Computed properties of Rb2CuAuI6 (I4/mmm)

Rb2CuAuI6 was derived from Cs2CuAuI6 (I4/mmm; itself a constructed crystal) by replacing Cs by Rb.

How was it computed?
VASP relaxed the cell in HSE06, with PBE PAW potentials (Cu, Rb_sv, I_GW, Au), a 500 eV cutoff, Gaussian smearing of 0.02 eV, 25% exact exchange screened at 0.2 1/Å, and energies, forces and stresses corrected to twice the k-points along each axis by r2SCAN's change. A copy was also relaxed with r2SCAN (VASP).

Computing times, on virtual CPUs of a shared Intel Xeon server
Method | k-points | One run
HSE06 (VASP) | 2×2×2 | not given
r2SCAN (VASP) | 4×4×4 | not given
TASK (GPAW) | 4×4×4 | 6.2 min on 4 CPUs
CAM-B3LYP (VASP) | 2×2×2 | not given
One run is the wall time to compute the 10-atom cell from scratch, at fixed geometry with those k-points, plus any analysis of its bands, orbitals and charges, which differs between methods. Semilocal runs correct the energies, forces and stresses of HSE06 (VASP) for a coarse k-mesh, and a single run's time leaves them out.

A machine-learned potential finds that this structure, once disturbed, distorts and gains at least 16 meV per atom. Spin-orbit coupling is left out of the properties listed below, though the crystal holds I. The formation energy's elemental references include the I2 molecule. The HSE06 k-mesh is coarse, which can put its gap about 0.05 eV off.

Where are the atoms?
The crystal is tetragonal (I4/mmm). Its primitive cell in POSCAR format:
Rb2CuAuI6
1.0
-4.1453 4.1453 6.0749
4.1453 -4.1453 6.0749
4.1453 4.1453 -6.0749
Cu I Rb Au
1 6 2 1
Direct
0 0 0
0.2022 0.2022 0
0.7978 0.7978 0
0.2738 0.2738 0.5476
0.7262 0.7262 0.4524
0.2738 0.7262 0
0.7262 0.2738 0
0.75 0.25 0.5
0.25 0.75 0.5
0.5 0.5 0

What does the calculation predict?
Method | Band gap (eV) | Formation energy (eV/atom) | Volume per atom (Å³) | Harmonic-mean electron mass (m_e)
HSE06 | 1.45 | −0.836 | 41.76 | n/a
r2SCAN | 0.73 | −0.929 | 40.06 | 0.374

In HSE06 the gap is nearly direct. In VASP, PBEsol gives a band gap of 0.55 eV (while in GPAW it gives 0.46 eV). CAM-B3LYP typically makes a semiconductor's gap 2.5 eV too wide. The hybrid CAM-B3LYP in the program VASP disagrees on the band gap, giving 3.73 eV. Local-orbital vdW-DF-C09 in the program SIESTA disagrees on the band gap, giving 0.09 eV.

What is known of its stability?
At 0 K, PBEsol in the program GPAW finds a vibration that is very soft or unstable.